Relaxed surfaces of Sr2MnTeO6 (P21/c)

Miller indices refer to the conventional cell with roughly a = 5.8 Å, b = 5.8 Å, c = 10.0 Å, beta = 125.2°. A slab's termination, or an adsorbate's site, needn't be the most stable one. Unless it was free, the lattice is the bulk crystal's, which may come from another functional.

A (001) slab (2 Mn, 12 O, 4 Sr and 2 Te atoms), relaxed in r2SCAN:
20
Lattice="5.6972 0 0 0 5.6781 0 0 0 23.4065" pbc="T T F"
O 2.597 2.888 7.754
Sr 0.118 2.854 8.105
O 4.304 1.483 9.492
Te 2.894 2.83 9.601
O 4.329 4.16 9.596
Mn 0.01 0.003 9.876
O 1.445 1.508 9.858
O 1.464 4.165 9.929
O 3.134 2.762 11.535
Sr 2.852 0.005 11.579
Sr 0.029 2.835 11.827
O 5.445 0.076 11.869
O 1.434 1.335 13.545
Mn 2.872 2.837 13.528
O 1.42 4.355 13.475
Te 5.685 0.009 13.803
O 4.253 4.354 13.81
O 4.272 1.353 13.909
Sr 2.764 5.664 15.3
O 0.285 5.633 15.65

A (001) slab with OH added as an adsorbate (1 H, 2 Mn, 13 O, 4 Sr and 2 Te atoms, net moment 0.8 μB), relaxed in r2SCAN with the first 12 atoms held:
22
Lattice="0 5.6781 0 -5.6972 0 0 0 0 23.4065" pbc="T T F"
O -3.1 2.888 6.504
Sr -5.58 2.854 6.855
O -1.393 1.483 8.242
O -1.368 4.16 8.346
Te -2.804 2.83 8.351
Mn -5.688 0.003 8.626
O -4.253 1.508 8.608
O -4.233 4.165 8.679
Sr -2.845 0.005 10.329
O -2.564 2.762 10.285
O -0.252 0.076 10.619
Sr -5.668 2.835 10.577
O -4.282 4.36 12.111
O -4.193 1.348 12.184
Mn -2.824 2.817 12.362
O -1.452 4.314 12.455
Te -5.68 5.667 12.508
O -1.368 1.331 12.593
Sr -2.861 5.639 14.14
H -4.096 2.882 14.332
O -3.131 2.897 14.256
O -5.381 5.601 14.339

A (001) slab (2 Mn, 12 O, 4 Sr and 2 Te atoms), relaxed in HSE06+D4 with the first 12 atoms held:
20
Lattice="0 5.6781 0 -5.6972 0 0 0 0 23.4065" pbc="T T F"
O -3.1 2.888 6.504
Sr -5.58 2.854 6.855
O -1.393 1.483 8.242
O -1.368 4.16 8.346
Te -2.804 2.83 8.351
Mn -5.688 0.003 8.626
O -4.253 1.508 8.608
O -4.233 4.165 8.679
Sr -2.845 0.005 10.329
O -2.564 2.762 10.285
O -0.252 0.076 10.619
Sr -5.668 2.835 10.577
O -4.291 4.363 12.204
O -4.274 1.323 12.277
Mn -2.823 2.836 12.27
Te -0.011 0.009 12.531
O -1.434 4.367 12.554
O -1.412 1.341 12.658
Sr -2.941 5.663 14.01
O -5.392 5.627 14.363

A (001) slab with OH added as an adsorbate (1 H, 2 Mn, 13 O, 4 Sr and 2 Te atoms, net moment 1 μB), relaxed in HSE06+D4 with the first 12 atoms held:
22
Lattice="0 5.6781 0 -5.6972 0 0 0 0 23.4065" pbc="T T F"
O -3.1 2.888 6.504
Sr -5.58 2.854 6.855
O -1.393 1.483 8.242
O -1.368 4.16 8.346
Te -2.804 2.83 8.351
Mn -5.688 0.003 8.626
O -4.253 1.508 8.608
O -4.233 4.165 8.679
Sr -2.845 0.005 10.329
O -2.564 2.762 10.285
O -0.252 0.076 10.619
Sr -5.668 2.835 10.577
O -4.286 4.377 12.067
O -4.196 1.357 12.151
Mn -2.824 2.806 12.304
O -1.432 4.293 12.434
Te -5.674 5.659 12.472
O -1.353 1.294 12.595
Sr -2.854 5.601 14.093
H -4.091 2.856 14.238
O -3.13 2.901 14.161
O -5.345 5.584 14.286
